Relaxed point defects in WGe2 (Pnma)

Each is one defect in a periodic cell, named by the atoms that it adds and removes. Nearby atoms may have rearranged, and its site needn't be the most stable one. Unless it was free, the lattice is the bulk crystal's, which may come from another functional.

One W vacancy (Ge32W15), relaxed in r2SCAN:
47
Lattice="-6.3772 -6.9321 0 6.3772 -6.9321 0 6.3772 0 8.5385" pbc="T T T"
Ge -2.338 -9.541 0.353
Ge 4.039 -9.523 0.353
Ge -2.404 -6.066 0.398
Ge 4.052 -6.066 0.354
Ge -0.426 -7.793 1.116
Ge -0.426 -4.338 1.116
Ge -0.41 -11.252 1.166
Ge 5.967 -7.811 1.166
W 1.588 -6.066 1.446
W 1.578 -9.529 1.452
W 1.578 -2.602 1.452
W -1.604 -9.528 2.835
W 4.773 -9.536 2.835
W -1.555 -6.066 2.831
W 4.772 -6.066 2.811
Ge 2.78 -11.314 3.066
Ge 2.772 -7.808 3.148
Ge 2.772 -4.323 3.148
Ge 2.78 -0.817 3.066
Ge 7.253 -6.066 3.78
Ge 0.859 -9.543 3.927
Ge 0.87 -6.066 3.921
Ge 0.859 -2.588 3.927
Ge 5.538 -11.257 4.624
Ge -0.839 -7.806 4.624
Ge 5.536 -7.769 4.619
Ge 5.536 -4.362 4.619
Ge 3.611 -12.998 5.368
Ge 3.601 -9.557 5.382
Ge 3.606 -6.066 5.401
Ge 3.601 -2.574 5.382
W 1.622 -7.797 5.745
W 7.974 -7.769 5.711
W 7.974 -4.363 5.711
W 1.622 -4.335 5.745
W 4.815 -11.271 7.101
W 4.755 -7.781 7.092
W 4.755 -4.35 7.092
W 4.815 -0.86 7.101
Ge 0.379 -6.066 7.242
Ge 6.792 -9.495 7.414
Ge 6.774 -6.066 7.418
Ge 6.792 -2.637 7.414
Ge 8.72 -7.795 8.173
Ge 8.72 -4.336 8.173
Ge 2.295 -7.749 8.256
Ge 2.295 -4.383 8.256
